Relaxed structures: Fd-3m ZnGa2O4(110) on Fddd SrN6(011)

1 cell of ZnGa2O4(110) on 1 of SrN6(011), with [1-10] along [100]; the film is strained by +3.7% and −1.5% in the plane and −0.2% along its normal. The learned potential PET-MAD placed the film on the substrate, for up to three pairs of terminations. DFT then relaxed up to 6 Å on each side of the interface, with the rest of the substrate held and the rest of the film rigid, and the same atoms of each slab alone.

The interface (28 Ga, 60 N, 56 O, 10 Sr and 14 Zn atoms), relaxed in r2SCAN+rVV10:
168
Lattice="6.1049 0 0 0 8.1949 0 0 0 56" pbc="T T F"
N 0.572 3.419 7.587
N 0.952 7.518 7.599
N 1.555 2.915 7.938
N 6.076 7.008 7.947
N 2.568 2.421 8.306
N 5.063 6.509 8.311
Sr 4.594 3.967 9.077
Sr 3.034 8.065 9.074
N 5.193 1.387 9.565
N 2.432 5.483 9.56
N 6.103 0.883 10.094
N 1.526 4.977 10.093
N 0.909 0.357 10.61
N 0.618 4.448 10.611
N 3.942 3.553 11.624
N 3.687 7.644 11.621
N 3.053 3.008 12.153
N 4.577 7.102 12.151
N 2.164 2.49 12.71
N 5.467 6.588 12.71
Sr 0 4.051 13.175
Sr 1.526 8.148 13.175
N 5.467 1.514 13.64
N 2.164 5.611 13.64
N 4.579 0.981 14.199
N 3.053 5.079 14.199
N 3.69 0.425 14.734
N 3.941 4.522 14.734
N 0.638 3.595 15.714
N 0.889 7.692 15.714
N 1.526 3.038 16.249
N 0 7.136 16.249
N 2.415 2.506 16.807
N 5.216 6.604 16.807
Sr 4.579 4.066 17.272
Sr 3.053 8.164 17.272
N 5.216 1.529 17.738
N 2.415 5.627 17.738
N 0 0.997 18.297
N 1.526 5.094 18.297
N 0.889 0.44 18.831
N 0.638 4.538 18.831
N 3.941 3.611 19.811
N 3.69 7.708 19.811
N 3.053 3.054 20.346
N 4.579 7.151 20.346
N 2.164 2.522 20.904
N 5.467 6.619 20.904
Sr 0 4.082 21.37
Sr 1.526 8.179 21.37
N 5.48 1.557 21.81
N 2.181 5.645 21.853
N 4.584 1.045 22.362
N 3.06 5.105 22.411
N 3.689 0.509 22.894
N 3.938 4.542 22.945
N 0.638 3.693 23.93
N 0.779 7.742 23.91
N 1.529 3.168 24.475
N 6.016 7.177 24.458
N 5.143 6.635 25.023
N 2.411 2.658 25.051
Sr 2.967 0.158 25.408
Sr 4.596 4.058 25.529
N 5.468 1.609 26.047
N 2.352 5.85 25.974
N 1.494 5.258 26.523
N 0.023 0.899 26.691
N 0.691 4.635 27.097
N 0.722 0.145 27.267
O 3.745 8.162 27.589
O 3.871 4.527 27.854
Ga 3.773 6.433 27.963
Zn 3.781 1.266 29.059
Zn 0.713 7.386 29.088
O 2.188 2.411 29.163
O 5.377 2.404 29.184
O 2.333 6.208 29.196
O 5.2 6.255 29.24
Ga 2.361 4.237 29.27
Ga 5.222 4.25 29.275
Ga 0.73 2.212 30.419
O 0.73 4.263 30.364
O 3.781 4.437 30.576
O 3.773 0.132 30.741
O 0.73 0.283 30.7
Ga 3.783 6.386 30.703
O 2.072 2.191 32.044
Zn 0.726 5.366 32.042
Ga 2.247 0.252 32.058
Ga 5.309 0.253 32.058
O 5.482 2.188 32.051
Zn 3.779 3.179 32.12
O 2.392 6.465 32.084
O 5.166 6.468 32.093
O 3.777 0.157 33.374
O 0.725 0.31 33.373
Ga 0.725 2.282 33.519
Ga 3.778 6.38 33.517
O 0.725 4.254 33.661
O 3.778 4.407 33.661
Zn 3.778 1.291 34.986
O 2.095 2.368 34.986
O 5.461 2.367 34.986
Ga 2.252 4.331 34.986
Ga 5.303 4.331 34.986
O 2.408 6.293 34.986
O 5.147 6.294 34.986
Zn 0.725 7.369 34.985
O 0.725 4.254 36.311
O 3.778 4.407 36.31
Ga 0.725 2.282 36.453
Ga 3.778 6.38 36.455
O 3.777 0.157 36.597
O 0.726 0.309 36.597
Ga 2.251 0.234 37.922
Ga 5.304 0.233 37.922
O 2.095 2.197 37.922
O 5.46 2.196 37.922
Zn 3.777 3.272 37.921
Zn 0.725 5.388 37.923
O 2.408 6.465 37.922
O 5.148 6.465 37.922
O 3.777 0.157 39.247
O 0.725 0.31 39.246
Ga 0.725 2.282 39.391
Ga 3.778 6.38 39.389
O 0.725 4.254 39.533
O 3.778 4.407 39.534
Zn 3.778 1.291 40.859
O 2.095 2.368 40.858
O 5.461 2.367 40.858
Ga 2.252 4.331 40.858
Ga 5.303 4.331 40.858
O 2.408 6.293 40.859
O 5.147 6.294 40.858
Zn 0.725 7.369 40.857
O 0.725 4.254 42.183
O 3.778 4.407 42.182
Ga 0.725 2.282 42.325
Ga 3.778 6.38 42.327
O 3.777 0.157 42.47
O 0.726 0.309 42.47
Zn 3.777 3.171 43.722
Ga 2.261 0.269 43.784
Ga 5.294 0.27 43.785
O 2.07 2.201 43.796
O 5.485 2.2 43.796
Zn 0.725 5.332 43.804
O 2.38 6.47 43.767
O 5.175 6.469 43.767
O 3.778 0.128 45.118
O 0.726 0.307 45.111
O 3.779 4.44 45.248
Ga 3.777 6.392 45.156
Ga 0.726 2.223 45.461
O 0.726 4.276 45.537
Zn 0.727 7.117 46.371
Ga 2.405 4.214 46.598
Ga 5.153 4.214 46.597
O 2.352 6.206 46.64
O 5.207 6.207 46.64
O 2.199 2.392 46.679
O 5.359 2.392 46.681
Zn 3.779 1.213 46.981
O 3.78 4.567 47.989
Ga 3.781 6.446 47.969
O 3.777 8.127 48.405

The strained slab of Fd-3m ZnGa2O4(110) alone (28 Ga, 56 O and 14 Zn atoms), relaxed in r2SCAN+rVV10:
98
Lattice="6.1049 0 0 0 8.1949 0 0 0 34.56" pbc="T T F"
O 3.776 8.128 6.803
O 3.774 4.564 7.207
Ga 3.774 6.446 7.234
Zn 3.774 1.202 8.234
O 2.196 2.385 8.531
O 5.351 2.385 8.531
Ga 2.402 4.208 8.598
Ga 5.145 4.208 8.599
O 2.354 6.209 8.563
O 5.194 6.208 8.564
Zn 0.721 7.105 8.837
Ga 0.721 2.221 9.741
O 0.721 4.276 9.658
O 3.773 4.435 9.95
Ga 3.773 6.388 10.044
O 3.773 0.129 10.084
O 0.721 0.304 10.09
Ga 2.256 0.268 11.416
Ga 5.289 0.268 11.417
O 2.064 2.199 11.406
O 5.481 2.199 11.406
Zn 0.72 5.333 11.395
O 2.377 6.467 11.434
O 5.168 6.468 11.435
Zn 3.773 3.174 11.475
O 3.772 0.157 12.73
O 0.72 0.31 12.729
Ga 0.72 2.283 12.874
Ga 3.773 6.38 12.873
O 0.72 4.255 13.017
O 3.773 4.407 13.017
Zn 3.773 1.291 14.342
O 2.091 2.368 14.342
O 5.456 2.368 14.342
Ga 2.247 4.331 14.342
Ga 5.298 4.331 14.341
O 2.403 6.294 14.342
O 5.142 6.294 14.342
Zn 0.72 7.37 14.341
O 0.72 4.254 15.666
O 3.773 4.407 15.666
Ga 0.72 2.282 15.809
Ga 3.773 6.38 15.811
O 3.772 0.157 15.953
O 0.721 0.31 15.953
Ga 2.246 0.234 17.278
Ga 5.299 0.234 17.278
O 2.09 2.197 17.278
O 5.455 2.196 17.278
Zn 3.772 3.272 17.277
Zn 0.72 5.389 17.278
O 2.403 6.465 17.278
O 5.143 6.465 17.278
O 3.772 0.157 18.603
O 0.72 0.31 18.602
Ga 0.72 2.283 18.747
Ga 3.773 6.38 18.745
O 0.72 4.255 18.889
O 3.773 4.407 18.889
Zn 3.773 1.291 20.215
O 2.091 2.368 20.214
O 5.456 2.368 20.214
Ga 2.247 4.331 20.214
Ga 5.298 4.331 20.214
O 2.403 6.294 20.215
O 5.142 6.294 20.214
Zn 0.72 7.37 20.213
O 0.72 4.254 21.539
O 3.773 4.407 21.538
Ga 0.72 2.282 21.681
Ga 3.773 6.38 21.683
O 3.772 0.157 21.826
O 0.721 0.31 21.826
Ga 2.256 0.27 23.14
Ga 5.289 0.27 23.141
Zn 3.772 3.171 23.078
O 2.375 6.47 23.122
O 5.17 6.47 23.123
O 2.065 2.201 23.152
O 5.48 2.201 23.152
Zn 0.72 5.333 23.16
O 3.773 0.128 24.474
O 0.721 0.308 24.467
Ga 3.772 6.392 24.512
O 3.774 4.44 24.604
Ga 0.721 2.224 24.817
O 0.721 4.276 24.893
Zn 0.722 7.117 25.727
O 2.193 2.392 26.035
O 5.354 2.392 26.036
Ga 2.4 4.214 25.954
Ga 5.148 4.214 25.953
O 2.347 6.207 25.996
O 5.202 6.208 25.996
Zn 3.774 1.214 26.337
O 3.775 4.568 27.345
Ga 3.776 6.446 27.325
O 3.772 8.127 27.761
